Relaxed point defects in Zr2TaC3 (I4/mmm)

Each is one defect in a periodic cell, named by the atoms that it adds and removes. Nearby atoms may have rearranged, and its site needn't be the most stable one. Unless it was free, the lattice is the bulk crystal's, which may come from another functional.

One interstitial H atom (C12HTa4Zr8), relaxed in r2SCAN with the lattice free:
25
Lattice="-6.5432 6.5657 -0.0238 -13.0861 6.5661 -0.0456 -1.6128 1.6394 6.9477" pbc="T T T"
C -4.908 4.924 -0.008
Ta -9.81 6.569 -0.033
C -19.589 13.126 2.143
C -3.267 3.277 2.226
Zr -8.206 4.869 2.243
C -9.812 6.561 2.199
Zr -14.748 8.254 2.221
C -13.083 9.844 2.188
Zr -4.896 4.907 2.286
Zr -11.439 8.215 2.265
H -7.393 6.563 2.902
Zr -3.259 3.278 4.639
Zr -9.785 6.558 4.611
Zr -13.072 9.844 4.6
C -1.616 1.637 4.705
C -8.155 4.921 4.676
C -11.43 8.202 4.67
C -17.973 11.486 4.651
Zr -19.576 13.125 4.66
C -3.249 3.279 6.928
Ta -4.889 4.907 6.92
C -9.79 6.559 6.907
Ta -14.705 8.213 6.86
C -13.07 9.839 6.905
Ta -14.703 11.477 6.893

One interstitial N atom (C36NTa12Zr24), relaxed in r2SCAN with the lattice free:
73
Lattice="-6.5967 6.5712 0 -1.6547 -8.2195 6.9092 1.6547 8.2195 6.9091" pbc="T T T"
C -1.646 1.637 0.008
C -0.017 0.024 2.232
C -3.294 3.282 2.246
Zr -4.954 4.922 2.211
Zr -1.667 1.653 2.315
Zr -1.63 4.936 2.331
Zr -3.284 -3.284 4.594
Zr -6.604 0 4.64
Zr -3.299 0.004 4.625
Zr -0.01 -0.009 4.61
Zr -6.606 3.282 4.602
Zr -3.326 3.288 4.625
Zr -0.027 3.261 4.62
Zr -3.325 6.57 4.599
Zr -3.311 9.852 4.638
C -1.652 -4.919 4.677
C -4.924 -1.64 4.662
C -1.645 -1.641 4.67
C -4.962 1.641 4.685
C -1.668 1.639 4.681
C -4.958 4.923 4.67
C -1.68 4.928 4.68
Zr -0.032 6.573 4.662
C -4.966 8.195 4.678
C -1.668 8.217 4.694
C -4.983 11.465 4.682
Ta -1.706 -8.005 6.917
Ta -4.805 -4.956 6.917
Ta -1.669 -4.85 6.917
C -3.255 -3.277 6.917
C -6.121 -3.239 6.917
Ta -4.764 -1.645 6.917
Ta -1.617 -1.642 6.917
C -6.608 0.009 6.917
C -3.279 0.038 6.917
C -0.003 -0.013 6.917
Ta -4.98 1.636 6.917
Ta -1.674 1.654 6.917
C -0.059 3.24 6.917
C -6.596 3.285 6.917
C -3.324 3.281 6.917
Ta -4.979 4.922 6.917
Ta -1.729 4.966 6.917
C -0.169 6.54 6.917
C -3.324 6.558 6.917
Ta -4.985 8.129 6.917
Ta -1.709 8.211 6.917
C -3.334 9.864 6.917
Ta -5.062 11.262 6.917
N -4.169 13.116 6.917
C -4.962 1.641 9.15
C -1.668 8.217 9.14
C -1.652 -4.919 9.157
C -4.924 -1.64 9.172
C -1.645 -1.641 9.164
Zr -6.604 0 9.194
Zr -3.299 0.004 9.209
Zr -0.01 -0.009 9.224
C -1.668 1.639 9.153
Zr -6.606 3.282 9.233
Zr -3.326 3.288 9.209
Zr -0.027 3.261 9.215
C -4.958 4.923 9.164
C -1.68 4.928 9.154
Zr -3.325 6.57 9.235
Zr -0.032 6.573 9.172
C -4.966 8.195 9.157
Zr -3.311 9.852 9.196
C -4.983 11.465 9.152
Zr -1.667 1.653 11.52
C -0.017 0.024 11.602
C -3.294 3.282 11.588
Zr -4.954 4.922 11.623

One interstitial Co atom (C36CoTa12Zr24), relaxed in r2SCAN with the lattice free:
73
Lattice="6.589 -6.5941 0 8.2471 1.6593 -6.9256 8.2471 1.6594 6.9256" pbc="T T T"
C 8.257 1.62 -4.77
C 11.573 -1.656 -4.682
Zr 13.19 -3.297 -4.631
Zr 10.03 0.004 -4.544
Zr 8.266 -4.89 -2.334
Zr 11.528 -4.935 -2.261
C 6.597 -3.254 -2.26
C 16.487 -3.34 -2.26
Zr 11.556 -1.658 -2.261
Zr 14.818 -1.703 -2.334
Zr 8.246 -1.632 -2.302
Zr 8.248 1.633 -2.302
Zr 11.569 1.649 -2.295
C 9.901 -3.282 -2.241
C 13.183 -3.311 -2.241
C 19.798 -3.295 -2.22
C 16.492 -0.06 -2.23
C 3.294 -0.004 -2.23
C 6.587 0.006 -2.214
C 9.907 -0.006 -2.214
C 13.201 0.004 -2.23
Zr 14.866 1.655 -2.191
Ta 6.629 -6.158 -0.116
Ta 16.454 -0.436 -0.116
C 4.928 -4.889 -0.011
C 8.289 -4.856 -0.016
C 11.547 -4.937 0.014
Ta 16.488 -3.428 -0.004
Ta 3.368 -3.294 0.013
Ta 9.885 -3.315 0.01
Ta 13.199 -3.279 0.01
Ta 19.715 -3.299 0.013
Ta 6.595 -3.166 -0.004
C 11.536 -1.657 0.014
C 14.794 -1.738 -0.016
C 18.155 -1.705 -0.011
C 4.954 -1.632 0.015
C 8.252 -1.631 0.002
Ta 3.376 -0.06 0.013
Ta 6.619 0.019 0.002
Ta 9.876 -0.018 0.002
Ta 13.118 0.06 0.013
C 8.242 1.632 0.002
C 11.541 1.632 0.015
C 1.822 -1.573 0.061
C 14.672 1.574 0.061
Co 16.494 1.66 0.712
C 6.605 -3.287 2.245
C 9.894 -3.307 2.24
C 13.189 -3.286 2.24
C 16.478 -3.306 2.245
C 19.757 -3.278 2.243
C 16.485 0.04 2.156
Zr 8.258 -4.947 2.294
Zr 11.565 -4.949 2.291
Zr 4.998 -1.642 2.341
Zr 8.249 -1.642 2.312
Zr 11.518 -1.644 2.291
Zr 14.825 -1.646 2.294
Zr 18.141 -1.637 2.294
C 3.346 0 2.268
C 6.612 0.005 2.27
C 9.883 -0.004 2.27
C 13.149 0 2.268
Zr 8.245 1.642 2.312
Zr 11.496 1.642 2.341
Zr 14.711 1.656 2.382
Zr 9.915 -3.344 4.597
Zr 13.169 -3.25 4.597
Zr 13.173 0.011 4.631
C 14.838 -4.875 4.695
C 11.532 -1.639 4.706
Zr 9.876 0.005 4.735

One interstitial O atom (C36OTa12Zr24), relaxed in r2SCAN with the lattice free:
73
Lattice="-6.5652 6.5652 0 -1.6376 -8.2028 6.952 1.6376 8.2028 6.952" pbc="T T T"
C -0.008 0.177 2.083
C -3.285 3.291 2.23
Zr -1.641 1.65 2.277
Zr -4.909 4.919 2.273
O -6.565 4.922 3.471
Zr -6.566 -0.004 4.647
Zr 0.002 3.284 4.647
Zr -3.289 9.842 4.643
C -1.629 -4.919 4.71
Zr -3.292 -3.275 4.661
C -4.938 -1.639 4.708
Zr -3.292 -0.001 4.664
Zr -0.003 0.013 4.668
C -4.934 1.643 4.711
C -1.63 1.636 4.711
Zr -6.561 3.266 4.668
Zr -3.272 3.28 4.664
C -1.626 4.918 4.708
Zr -3.272 6.554 4.661
Zr 0.001 6.562 4.65
C -4.935 8.198 4.71
C -1.635 8.205 4.704
C -4.923 11.482 4.681
C -1.82 -1.634 4.858
C -4.744 4.913 4.858
Ta -1.64 -4.898 6.939
C -6.549 -3.279 6.948
Ta -1.674 -1.636 6.94
C -6.554 0.016 6.936
C 0.003 0.01 6.945
C -6.567 3.269 6.945
C -0.01 3.263 6.936
Ta -4.89 4.915 6.94
C -0.015 6.558 6.948
Ta -4.924 8.177 6.939
Ta -1.661 8.206 6.936
C -3.274 9.822 6.931
Ta -1.644 -8.172 6.953
C -3.296 -3.292 6.957
Ta -4.947 -1.64 6.955
C -3.303 0.01 6.963
Ta -4.918 1.623 6.958
Ta -1.646 1.656 6.958
C -3.261 3.269 6.963
Ta -1.617 4.919 6.955
C -3.268 6.571 6.957
Ta -4.92 11.451 6.953
C -4.918 11.304 9.035
C -1.641 -4.907 9.185
Zr -3.276 -3.28 9.247
C -4.927 -1.651 9.184
C -1.642 -1.639 9.212
Zr -6.57 0.012 9.232
Zr -3.282 -0.005 9.25
Zr -0.002 -0.006 9.243
C -4.919 1.649 9.19
C -1.645 1.63 9.19
Zr -6.562 3.285 9.243
Zr -3.282 3.284 9.25
Zr 0.006 3.267 9.232
C -4.922 4.918 9.212
C -1.637 4.93 9.184
Zr -3.288 6.559 9.247
Zr -0.018 6.563 9.225
C -4.923 8.186 9.185
C -1.641 8.191 9.182
Zr -3.285 9.832 9.229
C -0.004 0 11.633
Zr -1.637 1.64 11.595
Zr -4.927 4.92 11.602
C -3.291 3.276 11.656
C -1.653 1.66 13.883
Ta -3.266 3.275 13.888

One interstitial B atom (BC36Ta12Zr24), relaxed in r2SCAN with the lattice free:
73
Lattice="-6.5853 6.5446 0.0265 -1.6742 -8.1806 6.9449 8.2005 1.6329 6.9007" pbc="T T T"
C -1.612 1.614 0.024
C -0.013 0.006 2.253
Zr -1.646 1.657 2.327
C -3.292 3.281 2.26
Zr -4.95 4.922 2.307
Zr -1.715 -1.557 2.397
Zr 3.263 -0.002 4.61
Zr -3.333 3.278 4.638
C -1.656 -4.913 4.725
Zr -3.296 -3.26 4.662
Zr -0.031 -3.263 4.69
C -4.942 -1.614 4.725
C -1.661 -1.614 4.722
C 1.603 -1.635 4.668
Zr -6.594 0.009 4.69
Zr -3.32 0.026 4.681
Zr -0.019 0.021 4.658
C 1.631 1.645 4.704
C 4.948 1.6 4.7
C -4.973 1.656 4.703
C -1.654 1.669 4.738
Zr 0 3.288 4.674
C -1.683 4.909 4.724
Zr -0.001 6.526 4.67
Ta 2.101 4.912 6.702
Ta 1.644 -4.889 6.942
C -0.03 -3.27 6.927
C 3.231 -3.276 6.921
C -6.501 -3.223 6.93
Ta 1.599 -1.625 6.94
Ta 4.721 -1.637 6.905
C 3.235 0.018 6.92
Ta 1.642 1.575 6.935
Ta 4.864 1.683 6.922
C 3.369 3.225 6.889
Ta -1.674 -8.141 6.962
C -0.027 -6.549 6.95
Ta -4.83 -4.908 6.956
Ta -1.671 -4.909 6.961
C -3.289 -3.26 6.964
Ta -4.97 -1.641 6.967
Ta -1.675 -1.622 6.961
C -3.298 0.032 6.961
C -0.032 0.03 6.952
Ta -1.707 1.619 6.962
C 0.005 3.466 6.998
C 0.079 6.341 6.991
B 0.296 4.907 7.76
C 1.486 4.91 8.95
Zr -0.039 -6.543 9.238
C -1.672 -4.899 9.211
C 1.617 -4.914 9.161
Zr -0.032 -3.274 9.218
Zr 3.26 -3.273 9.231
C -4.983 -1.642 9.201
C -1.678 -1.642 9.201
C 1.606 -1.629 9.167
C 4.835 -1.63 9.225
Zr -3.326 -0.014 9.247
Zr -0.039 -0.007 9.242
Zr 3.248 0.014 9.238
C -1.685 1.62 9.196
C 1.598 1.644 9.178
C 4.886 1.666 9.168
Zr 3.247 3.274 9.217
Zr -3.316 -3.268 9.27
Zr -0.091 3.213 9.328
Zr 1.662 -4.944 11.499
Zr 1.663 -1.603 11.509
Zr 4.905 -4.934 11.572
C 0.027 -3.274 11.584
C 3.292 -3.278 11.607
C -0.039 -0.011 11.654

One interstitial P atom (C36PTa12Zr24), relaxed in r2SCAN with the lattice free:
73
Lattice="-6.6212 6.5453 0.0103 -1.6535 -8.1689 6.962 1.6507 8.1879 6.9839" pbc="T T T"
P -0.019 0.134 2.238
Zr -1.997 1.663 2.198
C -3.39 3.294 2.243
C 0 3.061 2.266
Zr -4.919 4.847 2.305
Zr -1.666 4.872 2.31
C -0.004 1.783 2.974
C -1.663 -4.937 4.717
C -4.963 -1.661 4.708
C -1.653 -1.643 4.726
Zr -3.32 -0.015 4.666
C -4.987 1.626 4.716
Zr -0.008 3.222 4.69
Zr -6.633 3.283 4.668
Zr -3.336 3.257 4.694
C -4.988 4.909 4.742
C -1.65 4.864 4.725
Zr -3.3 6.518 4.689
Zr -0.004 6.49 4.655
C -1.644 8.146 4.723
Zr -3.303 9.787 4.68
C -4.98 11.407 4.728
Zr -0.003 0.059 4.752
C -1.792 1.624 4.838
C -4.842 8.16 4.845
Ta -1.689 -4.909 6.892
Ta -4.884 -1.665 6.912
C -6.567 -0.015 6.931
Ta -4.959 1.651 6.93
Ta -1.675 8.13 6.943
C -0.059 9.79 6.945
C -3.292 -3.307 6.952
Ta -1.639 -1.68 6.966
C -3.302 -0.033 6.963
Ta -1.678 1.616 6.971
C -6.625 3.238 6.969
C -3.324 3.266 6.973
C -0.006 3.265 6.98
Ta -4.964 4.893 6.98
Ta -1.658 4.878 6.969
C -6.626 6.517 6.989
C -3.311 6.512 6.976
C -0.02 6.515 6.954
Ta -4.959 8.188 6.978
C -3.332 9.808 6.976
Ta -5.006 11.425 6.97
C -4.884 -1.692 9.201
C -1.642 -1.698 9.21
Zr -6.286 0.012 9.177
C -1.649 1.617 9.212
C -4.889 1.66 9.206
C -4.983 4.875 9.217
C -1.666 4.887 9.223
C -1.738 8.141 9.2
C -4.984 8.162 9.222
C -4.995 11.462 9.233
Zr -3.228 -0.022 9.269
Zr -0.017 3.247 9.298
Zr -6.595 3.251 9.273
Zr -3.299 3.263 9.281
Zr -6.615 6.525 9.297
Zr -3.339 6.521 9.278
Zr -0.092 6.465 9.278
Zr -3.408 9.8 9.289
Zr -1.664 1.62 11.642
Zr -4.968 4.877 11.613
Zr -1.664 4.9 11.637
C -6.622 6.529 11.647
Zr -4.965 8.167 11.649
C -3.312 3.264 11.686
Ta -6.575 6.461 13.781
Ta -3.407 3.301 13.88
C -4.977 4.895 13.915
